Relaxed structures from a DFT study of a Ge vacancy near the interface of pseudomorphic Si0.75Ge0.25 on Si(001)

They can include metastable forms and reference structures, such as a clean host or a free molecule. Learned potentials proposed many of the starting structures, and made any amorphous part.

A periodic cell (Ge29Si210, charge -3, net moment 1 μB), relaxed in r2SCAN:
239
Lattice="12.174 0 0 0 12.174 0 0 0 32.9198" pbc="T T T"
Si 7.916 0.599 0.693
Si 11.564 1.854 0.698
Si 3.038 3.032 0.716
Si 6.679 4.286 0.695
Ge 10.343 5.475 0.72
Si 1.829 6.684 0.714
Si 5.47 7.926 0.712
Ge 9.121 9.135 0.719
Ge 0.629 10.309 0.696
Si 4.269 11.566 0.721
Ge 0.014 0.025 2.097
Si 3.659 1.215 2.09
Ge 7.309 2.442 2.091
Si 10.968 3.632 2.115
Si 2.406 4.85 2.07
Si 6.104 6.107 2.062
Si 9.749 7.309 2.128
Si 1.23 8.479 2.117
Si 4.857 9.738 2.096
Si 8.473 10.978 2.096
Ge 4.248 5.497 3.449
Si 7.91 6.709 3.446
Si 1.865 0.609 3.48
Si 5.469 1.796 3.473
Si 9.163 3.029 3.488
Si 0.602 4.274 3.471
Si 11.58 7.893 3.487
Si 3.04 9.135 3.478
Si 6.672 10.351 3.471
Ge 10.308 11.565 3.509
Si 7.296 8.514 4.803
Si 10.974 9.706 4.844
Si 2.467 10.971 4.84
Si 6.087 0 4.853
Si 9.721 1.241 4.906
Ge 1.209 2.433 4.884
Ge 4.868 3.626 4.89
Ge 8.531 4.878 4.867
Si 0.003 6.076 4.87
Si 3.613 7.318 4.857
Si 7.889 0.635 6.237
Si 1.823 6.68 6.241
Ge 5.483 7.884 6.223
Ge 9.135 9.074 6.22
Ge 0.621 10.363 6.242
Si 4.263 11.609 6.221
Si 11.533 1.824 6.288
Si 3.031 3.047 6.301
Si 6.705 4.254 6.279
Si 10.38 5.464 6.269
Si 3.656 1.22 7.637
Si 7.304 2.436 7.63
Si 2.431 4.876 7.643
Si 6.087 6.054 7.647
Si 9.723 7.246 7.643
Si 1.209 8.493 7.605
Ge 4.88 9.778 7.627
Ge 8.534 10.968 7.633
Si 12.172 0.024 7.662
Si 10.958 3.651 7.657
Si 1.833 0.625 9.01
Si 5.483 1.847 8.994
Si 9.121 3.031 9.012
Si 0.615 4.263 9.022
Si 4.267 5.445 9.007
Si 7.91 6.645 9.009
Ge 11.556 7.912 9.027
Ge 3.004 9.129 9.031
Si 6.71 10.35 9.031
Si 10.37 11.569 9.042
Ge 6.108 0.023 10.404
Si 9.722 1.21 10.378
Si 1.251 2.447 10.381
Si 4.878 3.642 10.39
Si 8.503 4.838 10.391
Si 0.028 6.072 10.411
Ge 3.648 7.248 10.449
Ge 7.314 8.499 10.415
Si 10.956 9.762 10.436
Si 2.376 10.977 10.396
Si 7.945 0.63 11.81
Ge 11.573 1.787 11.753
Si 3.061 3.058 11.763
Si 6.694 4.251 11.777
Ge 10.349 5.475 11.782
Si 1.802 6.637 11.846
Si 5.489 7.869 11.83
Si 9.147 9.155 11.813
Si 0.608 10.347 11.799
Ge 4.204 11.593 11.794
Si 1.238 8.517 13.146
Si 3.552 1.247 13.177
Si 7.323 2.452 13.164
Ge 11.05 3.639 13.245
Si 2.389 4.796 13.207
Si 6.078 6.048 13.188
Si 9.714 7.318 13.165
Ge 4.866 9.722 13.205
Si 8.548 10.98 13.181
Si 0.062 12.164 13.188
Ge 5.436 1.857 14.534
Si 9.133 3.049 14.546
Si 4.223 5.467 14.539
Si 7.906 6.685 14.539
Ge 11.589 7.851 14.548
Si 10.395 11.565 14.527
Si 1.7 0.937 14.598
Si 2.984 9.191 14.581
Si 6.732 10.374 14.56
Si 0.812 3.793 14.69
Si 2.38 11.131 15.843
Si 6.105 0.015 15.924
Si 8.493 4.855 15.914
Ge 0.078 5.856 15.877
Si 3.622 7.322 15.897
Si 7.312 8.524 15.901
Si 10.978 9.744 15.913
Ge 9.891 1.263 15.959
Si 4.705 3.647 15.969
Si 11.905 1.964 17.212
Si 2.73 2.978 17.194
Si 6.623 4.251 17.248
Si 5.465 7.926 17.249
Si 4.232 11.606 17.249
Si 7.951 0.626 17.272
Si 10.341 5.428 17.281
Si 1.837 6.673 17.294
Si 9.143 9.132 17.264
Si 0.625 10.406 17.26
Si 0.008 0.069 18.609
Si 3.614 1.276 18.594
Si 7.296 2.445 18.623
Si 10.98 3.61 18.633
Si 2.437 4.832 18.632
Si 6.074 6.092 18.617
Si 9.751 7.291 18.61
Si 1.22 8.542 18.599
Si 4.851 9.764 18.601
Si 8.526 10.962 18.627
Si 1.835 0.608 19.992
Si 5.457 1.832 19.967
Si 9.133 3.045 19.982
Si 0.601 4.286 20.003
Si 4.253 5.475 19.986
Si 7.913 6.699 19.972
Si 11.572 7.925 19.974
Si 3.039 9.138 19.979
Si 6.685 10.356 19.973
Si 10.363 11.586 19.97
Si 6.079 0.009 21.337
Si 9.731 1.219 21.347
Si 1.216 2.442 21.344
Si 4.874 3.655 21.347
Si 8.521 4.874 21.341
Si 3.651 7.309 21.342
Si 7.299 8.527 21.336
Si 10.956 9.752 21.335
Si 0 6.107 21.357
Si 2.437 10.96 21.353
Si 7.907 0.608 22.706
Si 11.563 1.833 22.706
Si 3.043 3.049 22.708
Si 6.698 4.266 22.71
Si 10.344 5.491 22.709
Si 1.828 6.71 22.714
Si 5.477 7.918 22.706
Si 9.129 9.137 22.7
Si 0.607 10.351 22.708
Si 4.263 11.568 22.711
Si 12.17 0.006 24.07
Si 3.652 1.223 24.071
Si 7.304 2.436 24.07
Si 10.954 3.659 24.069
Si 2.435 4.876 24.071
Si 6.085 6.092 24.071
Si 9.732 7.312 24.071
Si 1.216 8.531 24.078
Si 4.873 9.743 24.073
Si 8.52 10.959 24.072
Si 1.824 0.615 25.433
Si 5.478 1.829 25.434
Si 9.13 3.045 25.434
Si 0.608 4.267 25.433
Si 4.259 5.484 25.435
Si 7.911 6.699 25.436
Si 11.561 7.917 25.436
Si 3.045 9.14 25.436
Si 6.697 10.349 25.438
Si 10.347 11.568 25.435
Si 6.086 0.003 26.799
Si 9.739 1.221 26.8
Si 1.217 2.441 26.797
Si 4.869 3.655 26.796
Si 8.518 4.869 26.798
Si 12.17 6.09 26.799
Si 3.65 7.31 26.797
Si 7.305 8.523 26.801
Si 10.956 9.743 26.8
Si 2.435 10.965 26.798
Si 7.91 0.611 28.162
Si 11.566 1.832 28.163
Si 3.045 3.048 28.161
Si 6.692 4.26 28.163
Si 10.344 5.476 28.161
Si 1.825 6.702 28.16
Si 5.477 7.913 28.159
Si 9.13 9.134 28.165
Si 0.611 10.352 28.16
Si 4.259 11.571 28.165
Si 0.004 0.004 29.524
Si 3.652 1.224 29.529
Si 7.299 2.433 29.529
Si 10.955 3.654 29.533
Si 2.436 4.875 29.523
Si 6.078 6.085 29.524
Si 9.733 7.301 29.522
Si 1.22 8.527 29.526
Si 4.871 9.738 29.52
Si 8.521 10.961 29.529
Si 1.828 0.611 30.893
Si 5.474 1.829 30.901
Si 9.124 3.041 30.892
Si 0.615 4.265 30.89
Si 4.255 5.481 30.897
Si 7.902 6.697 30.883
Si 11.563 7.909 30.878
Si 3.052 9.127 30.889
Si 6.691 10.351 30.888
Si 10.352 11.575 30.886
Si 8.494 4.867 32.241
Si 0.019 6.097 32.247
Si 7.275 8.516 32.244
Si 10.953 9.736 32.222
Si 2.473 10.962 32.243
Si 9.742 1.219 32.261
Si 1.219 2.439 32.257
Si 4.856 3.654 32.266
Si 3.649 7.305 32.269
Si 6.086 12.172 32.261

A periodic cell (Ge29Si210, charge -3, net moment 1 μB), relaxed in r2SCAN:
239
Lattice="12.174 0 0 0 12.174 0 0 0 32.9198" pbc="T T T"
Si 7.917 0.591 0.695
Si 11.565 1.846 0.699
Si 3.039 3.023 0.717
Si 6.679 4.277 0.696
Ge 10.344 5.468 0.719
Si 1.83 6.677 0.713
Si 5.471 7.919 0.712
Ge 9.123 9.128 0.719
Ge 0.633 10.301 0.697
Si 4.272 11.557 0.723
Ge 0.016 0.014 2.1
Si 3.659 1.203 2.094
Ge 7.308 2.431 2.098
Si 10.969 3.623 2.115
Si 2.407 4.84 2.071
Si 6.105 6.097 2.065
Si 9.751 7.3 2.131
Si 1.235 8.468 2.121
Si 4.86 9.727 2.101
Si 8.476 10.968 2.101
Si 1.868 0.588 3.488
Si 5.469 1.775 3.483
Si 9.166 3.013 3.493
Si 0.606 4.257 3.474
Ge 4.251 5.478 3.454
Si 7.913 6.691 3.451
Si 11.585 7.876 3.49
Si 3.047 9.114 3.487
Si 6.678 10.332 3.48
Ge 10.314 11.546 3.516
Si 7.304 8.492 4.814
Si 9.726 1.223 4.91
Ge 1.212 2.413 4.888
Ge 4.87 3.606 4.899
Ge 8.535 4.86 4.875
Si 0.008 6.056 4.874
Si 3.621 7.295 4.869
Si 10.981 9.683 4.854
Si 2.469 10.945 4.852
Si 6.087 12.148 4.867
Si 7.896 0.612 6.242
Ge 5.496 7.852 6.24
Ge 9.147 9.041 6.232
Si 4.263 11.569 6.241
Si 11.539 1.799 6.295
Si 3.033 3.019 6.311
Si 6.709 4.23 6.287
Si 10.39 5.437 6.277
Si 1.827 6.651 6.25
Ge 0.627 10.329 6.261
Si 3.657 1.188 7.648
Si 7.311 2.413 7.637
Si 1.212 8.451 7.63
Ge 8.544 10.941 7.632
Si 10.968 3.623 7.668
Si 2.431 4.846 7.654
Si 6.101 6.023 7.672
Si 9.74 7.211 7.662
Ge 4.875 9.73 7.656
Si 0.005 12.171 7.671
Si 1.836 0.594 9.027
Si 5.487 1.823 8.996
Si 9.129 3.002 9.02
Si 0.623 4.226 9.043
Si 4.266 5.417 9.017
Si 7.939 6.598 9.034
Si 6.723 10.317 9.029
Si 10.378 11.537 9.047
Ge 11.573 7.851 9.069
Ge 2.999 9.061 9.076
Si 9.737 1.181 10.378
Si 1.255 2.413 10.406
Si 4.875 3.616 10.39
Si 8.547 4.795 10.435
Ge 7.327 8.467 10.409
Si 10.962 9.723 10.439
Si 2.376 10.936 10.406
Ge 6.121 12.168 10.394
Si 0.043 6.004 10.477
Ge 3.62 7.164 10.519
Si 7.955 0.605 11.799
Ge 11.562 1.783 11.776
Si 3.065 3.049 11.781
Si 6.692 4.236 11.763
Si 5.499 7.844 11.818
Si 9.16 9.105 11.817
Si 0.614 10.279 11.81
Ge 4.224 11.551 11.778
Ge 10.403 5.362 11.887
Si 1.796 6.48 11.978
Si 3.595 1.222 13.135
Si 7.318 2.439 13.135
Si 6.107 6.046 13.172
Si 9.746 7.272 13.178
Si 1.24 8.444 13.162
Ge 4.877 9.694 13.193
Si 8.546 10.944 13.163
Si 0.033 12.117 13.156
Ge 11.206 3.549 13.446
Si 2.364 4.603 13.418
Si 1.731 0.86 14.506
Ge 5.449 1.861 14.515
Si 9.111 3.054 14.501
Si 4.254 5.496 14.517
Si 7.92 6.686 14.536
Si 6.729 10.366 14.549
Si 10.378 11.528 14.516
Ge 11.611 7.776 14.584
Si 2.987 9.182 14.56
Si 1.051 3.179 15.327
Si 2.373 11.112 15.835
Si 6.076 0.01 15.902
Ge 9.734 1.225 15.899
Si 4.87 3.728 15.928
Si 8.542 4.872 15.903
Ge 0.134 5.74 15.908
Si 3.626 7.336 15.899
Si 7.314 8.527 15.894
Si 10.973 9.709 15.902
Si 11.669 2.06 17.057
Si 2.892 3.182 17.07
Si 5.464 7.953 17.241
Si 0.601 10.436 17.235
Si 4.211 11.624 17.224
Si 7.879 0.623 17.277
Si 6.708 4.302 17.261
Si 10.35 5.51 17.28
Si 1.818 6.749 17.29
Si 9.13 9.155 17.26
Si 0.003 0.17 18.488
Si 3.569 1.343 18.491
Si 7.29 2.47 18.62
Si 10.931 3.677 18.611
Si 2.448 4.919 18.613
Si 6.082 6.13 18.617
Si 9.731 7.337 18.62
Si 1.218 8.602 18.602
Si 4.844 9.794 18.592
Si 8.509 10.984 18.62
Si 1.809 0.68 19.918
Si 5.412 1.886 19.914
Si 10.37 11.659 19.906
Si 9.12 3.07 19.982
Si 0.598 4.309 19.953
Si 4.259 5.516 19.983
Si 7.903 6.744 19.981
Si 11.566 7.969 19.961
Si 3.034 9.186 19.975
Si 6.672 10.387 19.968
Si 6.047 0.059 21.298
Si 9.727 1.249 21.333
Si 1.206 2.483 21.317
Si 4.862 3.688 21.335
Si 8.512 4.906 21.333
Si 12.17 6.133 21.323
Si 3.644 7.35 21.332
Si 7.284 8.567 21.339
Si 10.958 9.817 21.292
Si 2.422 11.028 21.307
Si 7.886 0.643 22.675
Si 11.559 1.864 22.688
Si 3.03 3.081 22.691
Si 6.69 4.29 22.698
Si 10.344 5.52 22.688
Si 1.818 6.736 22.693
Si 5.465 7.952 22.704
Si 9.13 9.189 22.671
Si 0.603 10.399 22.677
Si 4.244 11.614 22.685
Si 9.733 7.352 24.041
Si 1.207 8.567 24.048
Si 8.502 10.995 24.05
Si 12.165 0.038 24.056
Si 3.642 1.257 24.059
Si 7.299 2.463 24.058
Si 10.95 3.689 24.054
Si 2.426 4.905 24.056
Si 6.077 6.118 24.059
Si 4.854 9.782 24.054
Si 1.818 0.639 25.424
Si 5.473 1.853 25.423
Si 9.127 3.068 25.42
Si 0.603 4.291 25.423
Si 4.253 5.504 25.424
Si 7.911 6.727 25.413
Si 11.558 7.947 25.416
Si 3.032 9.165 25.419
Si 6.684 10.375 25.42
Si 10.335 11.598 25.416
Si 6.079 0.024 26.789
Si 9.734 1.243 26.791
Si 1.212 2.463 26.79
Si 4.864 3.675 26.788
Si 8.515 4.894 26.781
Si 12.165 6.116 26.784
Si 3.643 7.332 26.782
Si 7.297 8.545 26.783
Si 10.945 9.768 26.783
Si 2.426 10.985 26.789
Si 10.342 5.492 28.149
Si 1.821 6.717 28.15
Si 5.473 7.926 28.147
Si 7.907 0.625 28.153
Si 11.563 1.846 28.157
Si 3.042 3.062 28.155
Si 6.691 4.277 28.151
Si 9.124 9.149 28.151
Si 0.602 10.367 28.15
Si 4.254 11.583 28.156
Si 0 0.016 29.519
Si 3.649 1.234 29.524
Si 7.296 2.446 29.521
Si 10.952 3.668 29.526
Si 2.432 4.888 29.516
Si 6.075 6.097 29.516
Si 9.728 7.314 29.513
Si 1.214 8.54 29.517
Si 4.868 9.749 29.512
Si 8.517 10.973 29.521
Si 1.827 0.614 30.89
Si 5.474 1.832 30.896
Si 9.123 3.045 30.888
Si 0.614 4.27 30.886
Si 4.255 5.484 30.892
Si 7.901 6.701 30.878
Si 11.561 7.913 30.872
Si 3.05 9.131 30.883
Si 6.69 10.354 30.883
Si 10.35 11.578 30.882
Si 8.492 4.868 32.239
Si 0.017 6.099 32.244
Si 7.274 8.517 32.242
Si 10.953 9.737 32.221
Si 2.473 10.962 32.241
Si 9.741 1.22 32.26
Si 1.218 2.439 32.255
Si 4.854 3.654 32.264
Si 3.648 7.306 32.266
Si 6.086 12.172 32.26

A periodic cell (Ge29Si210, charge -3, net moment 1 μB), relaxed in r2SCAN:
239
Lattice="12.174 0 0 0 12.174 0 0 0 32.9198" pbc="T T T"
Si 7.919 0.592 0.698
Si 11.568 1.848 0.704
Si 3.041 3.025 0.724
Si 6.682 4.283 0.702
Ge 10.348 5.471 0.725
Si 1.833 6.68 0.72
Si 5.473 7.922 0.717
Ge 9.127 9.13 0.724
Ge 0.634 10.303 0.705
Si 4.273 11.559 0.728
Ge 0.021 0.018 2.107
Si 3.664 1.205 2.101
Ge 7.314 2.433 2.096
Si 10.976 3.627 2.119
Si 2.415 4.844 2.077
Si 6.113 6.104 2.073
Si 9.759 7.303 2.136
Si 1.24 8.472 2.128
Si 4.865 9.731 2.107
Si 8.484 10.971 2.104
Si 1.874 0.588 3.497
Si 5.478 1.78 3.484
Si 9.172 3.012 3.49
Si 0.615 4.259 3.479
Ge 4.26 5.482 3.462
Si 7.924 6.697 3.459
Si 11.592 7.878 3.5
Si 3.053 9.119 3.493
Si 6.688 10.334 3.481
Ge 10.32 11.55 3.522
Si 7.32 8.501 4.823
Si 9.736 1.23 4.914
Ge 1.223 2.416 4.894
Ge 4.882 3.608 4.905
Ge 8.545 4.856 4.87
Si 0.02 6.057 4.882
Si 3.632 7.301 4.875
Si 10.99 9.69 4.861
Si 2.474 10.946 4.864
Si 6.104 12.154 4.861
Si 7.906 0.622 6.245
Ge 5.511 7.854 6.242
Ge 9.16 9.06 6.248
Si 4.283 11.582 6.231
Si 11.552 1.801 6.3
Si 3.045 3.024 6.316
Si 6.727 4.227 6.292
Si 10.398 5.425 6.271
Si 1.843 6.652 6.259
Ge 0.632 10.322 6.278
Si 3.681 1.194 7.645
Si 9.742 7.2 7.642
Si 1.21 8.437 7.649
Ge 4.905 9.75 7.64
Si 0.021 0.002 7.677
Si 7.337 2.417 7.652
Si 10.982 3.621 7.677
Si 2.441 4.847 7.665
Si 6.118 6.021 7.671
Ge 8.573 10.975 7.653
Si 1.861 0.606 9.018
Si 5.503 1.834 9.004
Si 9.154 3 9.042
Si 4.288 5.409 9.02
Si 7.953 6.595 9.027
Ge 3.028 9.09 9.045
Si 6.741 10.344 9.032
Si 0.637 4.223 9.056
Ge 11.56 7.782 9.074
Si 10.407 11.576 9.082
Ge 6.149 0.021 10.415
Si 1.254 2.397 10.405
Si 4.907 3.621 10.421
Si 8.6 4.816 10.436
Ge 7.347 8.478 10.384
Si 10.947 9.68 10.384
Si 2.395 10.949 10.39
Si 9.835 1.234 10.456
Si 12.13 5.924 10.537
Ge 3.652 7.199 10.468
Si 0.603 10.221 11.715
Si 8.009 0.622 11.806
Si 3.069 3.037 11.769
Si 6.757 4.23 11.762
Si 5.523 7.863 11.791
Si 9.177 9.07 11.808
Ge 4.229 11.584 11.788
Ge 11.625 1.961 11.932
Si 1.797 6.568 11.869
Ge 10.404 5.062 12.047
Si 12.153 12.033 13.001
Si 6.209 6.083 13.135
Si 9.779 7.18 13.104
Si 1.26 8.468 13.123
Si 8.546 10.922 13.144
Si 3.602 1.251 13.175
Si 7.489 2.478 13.166
Ge 4.885 9.702 13.177
Si 2.552 4.809 13.254
Si 1.669 0.617 14.399
Ge 5.535 1.884 14.501
Si 9.383 3.099 14.515
Si 4.39 5.56 14.49
Si 7.987 6.706 14.532
Ge 11.585 7.872 14.5
Si 3.001 9.158 14.537
Si 6.728 10.363 14.539
Si 10.357 11.541 14.493
Ge 12.114 2.374 14.851
Si 1.378 4.159 15.204
Si 2.324 11.025 15.838
Ge 9.517 1.153 15.931
Si 4.945 3.764 15.884
Si 8.584 4.862 15.875
Si 3.663 7.347 15.891
Si 7.318 8.527 15.885
Si 10.931 9.733 15.884
Si 6.002 12.159 15.89
Ge 0.117 6.052 15.989
Si 2.933 3.349 17.015
Si 11.432 1.847 17.165
Si 5.476 7.975 17.248
Si 0.554 10.397 17.242
Si 4.139 11.626 17.2
Si 7.732 0.554 17.331
Si 6.749 4.319 17.255
Si 10.351 5.492 17.287
Si 9.116 9.148 17.262
Si 1.881 6.841 17.355
Si 3.494 1.385 18.421
Si 12.119 0.075 18.551
Si 7.258 2.469 18.62
Si 10.927 3.648 18.603
Si 2.446 4.975 18.644
Si 6.087 6.14 18.616
Si 9.738 7.332 18.623
Si 4.822 9.816 18.592
Si 8.472 10.95 18.65
Si 1.21 8.642 18.662
Si 1.778 0.691 19.905
Si 5.354 1.913 19.884
Si 9.101 3.068 19.979
Si 0.588 4.303 19.952
Si 4.268 5.541 20
Si 7.903 6.743 19.987
Si 11.553 7.964 19.986
Si 3.037 9.214 20.005
Si 6.64 10.376 19.992
Si 10.32 11.614 19.954
Si 6.012 0.078 21.282
Si 9.707 1.249 21.339
Si 1.189 2.483 21.321
Si 4.837 3.695 21.34
Si 8.495 4.9 21.338
Si 12.155 6.122 21.33
Si 10.929 9.794 21.332
Si 2.414 11.056 21.317
Si 3.633 7.364 21.35
Si 7.264 8.557 21.355
Si 7.856 0.653 22.67
Si 11.541 1.865 22.692
Si 3.011 3.085 22.698
Si 6.671 4.288 22.702
Si 10.326 5.514 22.696
Si 1.804 6.736 22.699
Si 5.453 7.947 22.724
Si 9.102 9.177 22.699
Si 0.59 10.407 22.682
Si 4.233 11.628 22.697
Si 12.151 0.043 24.063
Si 3.63 1.266 24.071
Si 7.282 2.465 24.065
Si 10.937 3.687 24.063
Si 2.411 4.908 24.066
Si 6.061 6.111 24.073
Si 9.717 7.342 24.058
Si 1.196 8.571 24.051
Si 4.845 9.789 24.059
Si 8.48 11.004 24.051
Si 1.806 0.643 25.431
Si 5.46 1.857 25.435
Si 9.113 3.068 25.427
Si 0.589 4.293 25.431
Si 4.239 5.501 25.435
Si 7.897 6.72 25.427
Si 11.547 7.95 25.42
Si 3.023 9.167 25.423
Si 6.672 10.38 25.43
Si 10.318 11.603 25.418
Si 6.068 0.027 26.799
Si 9.724 1.245 26.798
Si 1.202 2.467 26.798
Si 4.854 3.677 26.801
Si 8.505 4.891 26.794
Si 12.157 6.121 26.791
Si 3.635 7.335 26.787
Si 7.288 8.547 26.789
Si 10.934 9.772 26.785
Si 2.417 10.987 26.793
Si 7.898 0.627 28.162
Si 11.555 1.848 28.164
Si 3.033 3.062 28.165
Si 6.683 4.277 28.164
Si 10.335 5.494 28.157
Si 1.815 6.719 28.156
Si 5.466 7.928 28.152
Si 9.117 9.151 28.157
Si 0.593 10.37 28.153
Si 4.245 11.585 28.163
Si 12.17 0.018 29.524
Si 3.644 1.236 29.533
Si 7.292 2.447 29.531
Si 10.949 3.671 29.533
Si 2.428 4.891 29.523
Si 6.071 6.101 29.524
Si 9.725 7.318 29.519
Si 1.21 8.543 29.521
Si 4.863 9.75 29.518
Si 8.513 10.974 29.527
Si 1.824 0.615 30.897
Si 5.471 1.833 30.905
Si 9.121 3.048 30.895
Si 0.612 4.272 30.893
Si 4.252 5.487 30.9
Si 7.899 6.705 30.884
Si 11.559 7.915 30.877
Si 3.047 9.133 30.888
Si 6.687 10.355 30.888
Si 10.348 11.58 30.887
Si 8.494 4.872 32.245
Si 7.275 8.521 32.249
Si 10.955 9.739 32.226
Si 2.473 10.964 32.248
Si 6.086 -0.001 32.265
Si 9.743 1.223 32.265
Si 1.219 2.442 32.261
Si 4.856 3.657 32.271
Si 0.019 6.103 32.251
Si 3.648 7.31 32.271

A periodic cell (Ge29Si210, charge -2), relaxed in r2SCAN:
239
Lattice="12.174 0 0 0 12.174 0 0 0 32.9198" pbc="T T T"
Si 7.917 0.593 0.698
Si 11.566 1.846 0.702
Si 3.039 3.025 0.72
Si 6.68 4.278 0.699
Ge 10.345 5.469 0.721
Si 1.831 6.678 0.715
Si 5.472 7.919 0.713
Ge 9.124 9.129 0.721
Ge 0.633 10.302 0.699
Si 4.272 11.558 0.725
Ge 0.018 0.015 2.103
Si 3.66 1.204 2.096
Ge 7.309 2.432 2.1
Si 10.969 3.624 2.117
Si 2.409 4.842 2.073
Si 6.106 6.098 2.067
Si 9.753 7.3 2.131
Si 1.236 8.47 2.121
Si 4.862 9.728 2.102
Si 8.478 10.969 2.102
Si 1.869 0.588 3.491
Si 5.471 1.776 3.486
Si 9.166 3.014 3.495
Si 0.607 4.257 3.476
Ge 4.253 5.478 3.457
Si 7.915 6.692 3.453
Si 11.587 7.877 3.491
Si 3.049 9.114 3.488
Si 6.679 10.333 3.482
Ge 10.316 11.547 3.517
Si 7.305 8.493 4.817
Si 9.728 1.224 4.912
Ge 1.214 2.414 4.891
Ge 4.871 3.606 4.901
Ge 8.537 4.861 4.877
Si 0.011 6.058 4.876
Si 3.623 7.296 4.871
Si 10.983 9.684 4.856
Si 2.47 10.946 4.855
Si 6.088 12.149 4.869
Si 7.897 0.613 6.244
Ge 5.497 7.853 6.242
Ge 9.149 9.043 6.234
Si 4.265 11.57 6.243
Si 11.541 1.799 6.297
Si 3.035 3.019 6.312
Si 6.711 4.23 6.289
Si 10.392 5.438 6.278
Si 1.83 6.652 6.252
Ge 0.628 10.33 6.263
Si 3.659 1.189 7.649
Si 7.313 2.414 7.639
Si 1.214 8.453 7.631
Ge 8.546 10.942 7.634
Si 10.97 3.625 7.67
Si 2.433 4.847 7.656
Si 6.104 6.024 7.673
Si 9.743 7.212 7.663
Ge 4.877 9.732 7.658
Si 0.007 12.171 7.673
Si 1.837 0.595 9.029
Si 5.488 1.824 8.998
Si 9.131 3.004 9.022
Si 0.625 4.228 9.045
Si 4.269 5.418 9.019
Si 7.941 6.6 9.036
Si 6.724 10.318 9.031
Si 10.379 11.539 9.049
Ge 11.575 7.852 9.071
Ge 3.001 9.062 9.077
Si 9.739 1.182 10.381
Si 1.257 2.414 10.408
Si 4.878 3.617 10.391
Si 8.549 4.797 10.437
Ge 7.329 8.468 10.411
Si 10.964 9.725 10.441
Si 2.378 10.937 10.408
Ge 6.122 12.169 10.396
Si 0.044 6.006 10.478
Ge 3.622 7.166 10.519
Si 7.956 0.607 11.801
Ge 11.565 1.785 11.777
Si 3.067 3.051 11.781
Si 6.694 4.237 11.765
Si 5.5 7.846 11.819
Si 9.162 9.107 11.819
Si 0.615 10.281 11.813
Ge 4.225 11.553 11.78
Ge 10.405 5.364 11.889
Si 1.799 6.483 11.978
Si 3.596 1.225 13.137
Si 7.319 2.44 13.138
Si 6.108 6.049 13.174
Si 9.747 7.273 13.18
Si 1.242 8.445 13.164
Ge 4.878 9.695 13.195
Si 8.547 10.945 13.165
Si 0.034 12.118 13.159
Ge 11.206 3.55 13.447
Si 2.366 4.606 13.417
Si 1.73 0.865 14.508
Ge 5.449 1.863 14.517
Si 9.111 3.056 14.505
Si 4.254 5.499 14.518
Si 7.921 6.688 14.538
Si 10.379 11.529 14.518
Ge 11.612 7.776 14.585
Si 2.987 9.185 14.562
Si 6.729 10.367 14.551
Si 1.047 3.184 15.33
Si 2.373 11.116 15.836
Si 6.076 0.012 15.903
Ge 9.734 1.227 15.902
Si 4.869 3.73 15.929
Si 8.541 4.874 15.906
Ge 0.133 5.742 15.914
Si 3.627 7.339 15.9
Si 7.314 8.529 15.896
Si 10.974 9.709 15.905
Si 11.668 2.062 17.061
Si 2.891 3.185 17.072
Si 5.464 7.956 17.244
Si 0.6 10.439 17.237
Si 4.211 11.627 17.226
Si 7.878 0.626 17.279
Si 6.706 4.305 17.263
Si 10.348 5.512 17.285
Si 1.819 6.751 17.292
Si 9.13 9.158 17.262
Si 0.002 0.172 18.491
Si 3.569 1.347 18.494
Si 7.29 2.473 18.622
Si 10.93 3.679 18.615
Si 2.448 4.922 18.616
Si 6.081 6.133 18.62
Si 9.73 7.34 18.624
Si 1.218 8.605 18.604
Si 4.844 9.797 18.594
Si 8.509 10.987 18.622
Si 1.808 0.683 19.921
Si 5.411 1.889 19.917
Si 10.369 11.662 19.908
Si 9.118 3.074 19.986
Si 0.598 4.313 19.956
Si 4.258 5.52 19.986
Si 7.903 6.747 19.985
Si 11.565 7.973 19.963
Si 3.034 9.19 19.977
Si 6.671 10.391 19.97
Si 6.047 0.062 21.301
Si 9.726 1.253 21.336
Si 1.205 2.487 21.32
Si 4.862 3.692 21.338
Si 8.511 4.91 21.337
Si 12.17 6.137 21.326
Si 3.644 7.354 21.335
Si 7.283 8.571 21.342
Si 10.957 9.82 21.295
Si 2.422 11.032 21.309
Si 7.886 0.647 22.678
Si 11.558 1.868 22.691
Si 3.03 3.084 22.694
Si 6.689 4.295 22.701
Si 10.344 5.524 22.691
Si 1.818 6.74 22.696
Si 5.464 7.956 22.707
Si 9.129 9.193 22.673
Si 0.602 10.404 22.68
Si 4.242 11.618 22.688
Si 9.733 7.356 24.044
Si 12.164 0.043 24.059
Si 3.641 1.261 24.062
Si 7.298 2.467 24.06
Si 10.95 3.693 24.057
Si 2.425 4.91 24.059
Si 6.076 6.122 24.062
Si 1.206 8.571 24.051
Si 4.852 9.787 24.057
Si 8.502 10.999 24.052
Si 1.817 0.643 25.426
Si 5.472 1.856 25.425
Si 9.126 3.072 25.423
Si 0.602 4.295 25.425
Si 4.253 5.508 25.426
Si 7.911 6.731 25.416
Si 11.557 7.951 25.418
Si 3.031 9.169 25.422
Si 6.683 10.379 25.422
Si 10.335 11.601 25.419
Si 6.077 0.027 26.791
Si 9.733 1.247 26.794
Si 1.211 2.467 26.793
Si 4.864 3.679 26.79
Si 8.515 4.898 26.785
Si 12.165 6.12 26.787
Si 3.642 7.336 26.784
Si 7.296 8.549 26.785
Si 10.945 9.771 26.787
Si 2.425 10.989 26.791
Si 5.473 7.929 28.148
Si 7.906 0.628 28.156
Si 11.563 1.849 28.16
Si 3.042 3.064 28.157
Si 6.691 4.279 28.154
Si 10.341 5.495 28.153
Si 1.821 6.719 28.152
Si 9.123 9.152 28.154
Si 0.602 10.37 28.153
Si 4.254 11.586 28.158
Si 0 0.018 29.522
Si 3.648 1.236 29.526
Si 7.296 2.449 29.524
Si 10.952 3.671 29.529
Si 2.432 4.89 29.519
Si 6.074 6.1 29.518
Si 9.728 7.317 29.516
Si 1.215 8.542 29.52
Si 4.868 9.751 29.514
Si 8.517 10.975 29.524
Si 1.827 0.615 30.892
Si 5.474 1.833 30.898
Si 9.124 3.046 30.89
Si 0.615 4.271 30.888
Si 4.255 5.486 30.894
Si 7.901 6.703 30.88
Si 11.561 7.915 30.874
Si 3.052 9.132 30.884
Si 6.69 10.356 30.886
Si 10.35 11.579 30.884
Si 8.493 4.869 32.242
Si 0.017 6.101 32.247
Si 7.275 8.519 32.245
Si 10.954 9.739 32.225
Si 2.474 10.963 32.244
Si 6.086 0 32.262
Si 9.741 1.221 32.263
Si 1.218 2.441 32.258
Si 4.855 3.656 32.266
Si 3.649 7.308 32.267
